Relaxed surfaces of Tm6Cu2Al (Immm)

Miller indices refer to the conventional cell with roughly a = 9.2 Å, b = 9.6 Å, c = 10.0 Å. A slab's termination, or an adsorbate's site, needn't be the most stable one. Unless it was free, the lattice is the bulk crystal's, which may come from another functional.

A (134) slab (12 Al, 24 Cu and 72 Tm atoms), relaxed in r2SCAN+rVV10:
108
Lattice="8.24 0 0 -1.4201 27.3199 0 0 0 26.5948" pbc="T T F"
Tm 2.393 3.007 7.753
Tm 0.634 26.827 7.801
Tm 6.191 16.343 8.056
Tm 3.948 12.461 8.204
Tm 0.62 21.31 8.531
Al -0.082 1.608 8.569
Cu 6.528 6.429 8.58
Tm 3.501 6.528 8.555
Cu -0.053 18.557 8.645
Cu 6.744 12.183 8.688
Tm 2.841 23.992 8.682
Al 3.421 15.29 8.841
Cu 0.191 24.247 8.764
Tm 5.854 9.206 8.91
Tm 5.555 3.555 9.07
Tm 5.412 0.019 9.16
Tm 0.756 13.984 9.265
Tm 2.665 18.242 9.263
Tm 6.107 23.081 9.606
Tm 2.494 9.634 9.724
Tm 0.397 4.868 9.788
Tm 6.023 19.566 9.886
Cu 3.188 4.391 10.081
Al 0.092 7.881 10.062
Cu 1.772 26.003 10.21
Cu 4.956 16.982 10.349
Cu 5.057 11.351 10.384
Tm 5.781 14.108 10.436
Tm -1.221 26.251 10.436
Al 3.421 21.47 10.518
Tm 2.654 1.526 10.622
Tm -0.286 16.869 10.736
Tm -0.409 11.014 10.991
Tm 5.794 6.431 11.066
Tm 0.828 23.329 11.314
Tm 7.562 2.076 11.418
Tm 2.854 12.46 11.597
Tm 0.861 19.939 11.608
Tm 2.795 15.833 11.713
Tm 2.43 6.782 11.823
Tm 4.067 24.758 11.754
Al 5.155 0.475 12.123
Cu 1.806 3.923 12.058
Tm 4.779 9.458 12.323
Cu 6.844 24.381 12.35
Cu 1.95 9.793 12.394
Al 0.211 14.197 12.445
Tm 4.609 3.557 12.503
Tm 3.957 18.911 12.483
Cu 6.89 18.786 12.581
Tm 6.239 21.591 12.74
Tm 1.168 26.325 12.897
Tm -0.301 8.405 13.139
Tm 7.869 4.923 13.309
Tm 5.864 16.101 13.286
Tm 5.794 12.619 13.456
Tm 2.905 22.018 13.698
Tm 6.073 26.752 13.855
Cu 6.843 2.237 14.014
Tm 1.536 2.113 14.111
Al 5.282 6.827 14.149
Tm 0.883 17.466 14.092
Cu 3.543 11.23 14.201
Cu 5.469 23.962 14.245
Tm 0.714 11.565 14.272
Cu 3.687 17.1 14.537
Al 0.338 20.549 14.472
Tm 3.063 14.242 14.771
Tm 0.006 23.586 14.841
Tm 2.697 5.191 14.882
Tm 4.631 1.084 14.987
Tm 2.639 8.564 14.998
Tm 6.171 18.947 15.177
Tm 3.245 25.014 15.281
Tm -0.301 14.593 15.529
Tm 5.902 10.009 15.603
Tm 5.779 4.155 15.859
Tm 2.839 19.498 15.973
Al 0.652 26.873 16.077
Cu 0.537 4.041 16.245
Tm -0.288 6.915 16.159
Cu 0.436 9.672 16.211
Tm 5.294 22.093 16.159
Cu 2.3 22.34 16.385
Al 5.401 13.143 16.533
Cu 2.304 16.632 16.514
Tm 7.709 1.457 16.709
Tm 5.095 16.155 16.807
Tm 2.998 11.389 16.871
Tm 6.205 25.262 16.989
Tm 2.827 2.781 17.332
Tm 4.737 7.039 17.33
Tm 0.081 21.005 17.435
Tm -0.063 17.468 17.525
Tm -0.362 11.818 17.685
Al 2.072 5.733 17.754
Cu 3.882 24.097 17.831
Cu 6.989 8.841 17.906
Tm 1.232 24.351 17.913
Cu 5.545 2.467 17.95
Tm 1.991 14.496 18.039
Cu 7.204 14.594 18.015
Al 5.575 19.415 18.026
Tm 3.453 27.034 18.064
Tm 1.544 8.563 18.391
Tm 7.542 4.68 18.539
Tm 3.1 18.017 18.842
Tm 3.438 21.516 18.794
